Relaxed structures: I4/m Nb21S8(110) on P63/mmc Ru(10-10)

2 cells of Nb21S8(110) on 7 of Ru(10-10), with [001] along [2-423]; the film is strained by +3.9% and −2.8% in the plane and −0.1% along its normal. The learned potential PET-MAD placed the film on the substrate, for up to three pairs of terminations. DFT then relaxed up to 6 Å on each side of the interface, with the rest of the substrate held and the rest of the film rigid, and the same atoms of each slab alone.

The interface (42 Nb, 70 Ru and 16 S atoms), relaxed in r2SCAN+rVV10:
128
Lattice="-5.3983 4.2669 0 -8.0975 -8.5338 0 0 0 35.84" pbc="T T F"
Ru -10.796 -5.338 6.691
Ru -8.097 -5.338 6.691
Ru -5.397 -5.338 6.691
Ru -8.097 -1.071 6.691
Ru -5.397 -1.071 6.691
Ru -2.698 -1.071 6.691
Ru -5.397 3.196 6.691
Ru -12.144 -3.204 7.353
Ru -9.445 -3.204 7.353
Ru -6.746 -3.204 7.353
Ru -4.047 -3.204 7.353
Ru -6.746 1.063 7.353
Ru -4.047 1.063 7.353
Ru -1.348 1.063 7.353
Ru -9.448 -5.335 8.876
Ru -6.749 -5.335 8.876
Ru -9.448 -1.068 8.876
Ru -6.749 -1.068 8.876
Ru -4.05 -1.068 8.876
Ru -1.35 -1.068 8.876
Ru -4.05 3.199 8.876
Ru -8.098 -7.469 9.646
Ru -10.797 -3.202 9.646
Ru -8.098 -3.202 9.646
Ru -5.399 -3.202 9.646
Ru -8.098 1.065 9.646
Ru -5.399 1.065 9.646
Ru -2.699 1.065 9.646
Ru -10.797 -5.334 11.23
Ru -8.098 -5.334 11.23
Ru -5.399 -5.334 11.23
Ru -8.098 -1.067 11.23
Ru -5.399 -1.067 11.23
Ru -2.7 -1.067 11.23
Ru -5.399 3.2 11.23
Ru -9.448 -7.455 12.015
Ru -12.153 -3.202 12.021
Ru -9.446 -3.215 12.002
Ru -6.748 -3.211 11.997
Ru -4.051 -3.188 12.015
Ru -6.753 1.075 11.989
Ru -4.051 1.071 12.016
Ru -9.447 -1.068 13.525
Ru -6.751 -1.063 13.497
Ru -12.132 -5.34 13.587
Ru -9.456 -5.332 13.6
Ru -6.733 -5.332 13.566
Ru -4.023 -1.066 13.592
Ru -1.372 -1.058 13.555
Ru -8.08 -7.461 14.302
Ru -8.08 -3.208 14.328
Ru -8.094 1.095 14.347
Ru -5.415 1.07 14.273
Ru -10.813 -3.216 14.378
Ru -5.391 -3.193 14.354
Ru -2.694 1.068 14.375
Ru -8.1 -1.022 15.698
Ru -5.389 -5.322 15.825
Ru -5.406 -1.055 15.801
Ru -5.441 3.184 15.82
Ru -8.047 -5.31 15.905
Ru -2.689 -1.094 15.95
Ru -10.821 -5.342 15.956
Ru -9.362 -7.41 16.649
Ru -9.482 -3.279 16.637
Ru -4.127 1.07 16.602
Ru -12.165 -3.22 16.746
Ru -6.789 -3.048 16.735
Ru -4.065 -3.202 16.797
Ru -6.722 0.972 16.861
Nb -8.581 -1.351 18.023
Nb -6.232 -4.944 18.202
Nb -4.975 -1.152 18.245
Nb -5.001 3.03 18.321
Nb -8.954 -5.081 18.645
Nb -2.57 0.82 18.585
Nb -11.087 -3.076 19.093
Nb -7.062 0.729 19.312
S -1.892 -1.157 19.914
Nb -6.882 -2.4 19.959
S -4.632 0.865 19.982
Nb -4.238 -4.394 20.102
Nb -8.373 -7.591 20.255
Nb -11.133 -5.51 20.364
Nb -6.685 -5.069 21.124
Nb -9.3 -2.95 21.125
Nb -2.804 0.401 21.623
Nb -5.527 2.556 21.573
S -5.221 -2.862 21.733
S -7.91 -0.803 21.724
Nb -5.488 -0.332 22.147
Nb -11.823 -3.413 22.25
Nb -2.755 -2.425 22.166
Nb -9.112 -5.575 22.257
Nb -7.297 -2.883 23.212
Nb -9.966 -0.765 23.252
Nb -0.862 0.237 23.631
Nb -3.561 2.37 23.631
Nb -7.086 -5.597 24.302
Nb -9.785 -3.463 24.302
S -3.374 -3.249 24.368
S -6.073 -1.116 24.368
Nb -3.576 -0.677 24.488
Nb -6.275 1.456 24.488
S -9.443 -5.925 24.82
S -12.142 -3.792 24.82
Nb -5.504 -3.241 25.776
Nb -8.203 -1.108 25.776
S -1.407 -0.733 25.846
S -4.107 1.401 25.846
Nb -8.234 -4.154 26.586
Nb -10.934 -2.021 26.586
Nb -8.298 -7.327 26.7
Nb -10.997 -5.194 26.7
Nb -2.846 -2.579 26.782
Nb -5.545 -0.445 26.782
S -4.318 -4.494 27.748
S -7.017 -2.36 27.748
Nb -2.813 0.255 27.731
Nb -5.512 2.389 27.731
S -7.31 -5.736 28.401
S -10.009 -3.603 28.401
Nb -4.691 -2.157 28.635
Nb -7.39 -0.023 28.635
Nb -9.727 -6.112 28.792
Nb -12.427 -3.979 28.792
S -2.216 -1.782 29.209
S -4.915 0.351 29.209

The strained slab of I4/m Nb21S8(110) alone (42 Nb and 16 S atoms), relaxed in r2SCAN+rVV10:
58
Lattice="-5.3983 4.2669 0 -8.0975 -8.5338 0 0 0 25.6" pbc="T T F"
Nb -6.268 -4.325 7.235
Nb -8.967 -2.191 7.235
Nb -2.17 1.271 7.622
Nb -4.869 3.405 7.622
Nb -8.711 -4.809 8.241
Nb -11.41 -2.675 8.241
S -1.75 -1.019 8.574
S -4.45 1.115 8.574
Nb -4.165 -1.36 8.739
Nb -6.864 0.773 8.739
Nb -4.249 -4.404 9.018
Nb -6.948 -2.27 9.018
Nb -8.437 -7.525 9.522
Nb -11.136 -5.391 9.522
Nb -6.691 -4.942 10.268
Nb -9.39 -2.808 10.268
Nb -2.866 0.401 10.597
Nb -5.565 2.534 10.597
S -5.21 -2.835 10.791
S -7.909 -0.701 10.791
Nb -2.769 -2.429 11.269
Nb -5.468 -0.295 11.269
Nb -9.138 -5.465 11.426
Nb -11.838 -3.332 11.426
Nb -7.316 -2.827 12.28
Nb -10.016 -0.694 12.28
Nb -0.883 0.258 12.749
Nb -3.582 2.392 12.749
Nb -7.107 -5.575 13.42
Nb -9.807 -3.442 13.42
S -3.395 -3.228 13.486
S -6.094 -1.094 13.486
Nb -3.597 -0.656 13.606
Nb -6.296 1.478 13.606
S -9.464 -5.903 13.938
S -12.163 -3.77 13.938
Nb -5.525 -3.22 14.894
Nb -8.224 -1.086 14.894
S -1.429 -0.711 14.964
S -4.128 1.422 14.964
Nb -8.256 -4.133 15.704
Nb -10.955 -1.999 15.704
Nb -8.319 -7.306 15.818
Nb -11.018 -5.173 15.818
Nb -2.867 -2.557 15.9
Nb -5.566 -0.424 15.9
Nb -2.834 0.277 16.849
Nb -5.534 2.41 16.849
S -4.339 -4.472 16.866
S -7.038 -2.339 16.866
S -7.331 -5.715 17.52
S -10.03 -3.581 17.52
Nb -4.712 -2.135 17.753
Nb -7.411 -0.002 17.753
Nb -9.749 -6.091 17.91
Nb -12.448 -3.958 17.91
S -2.237 -1.761 18.328
S -4.937 0.373 18.328
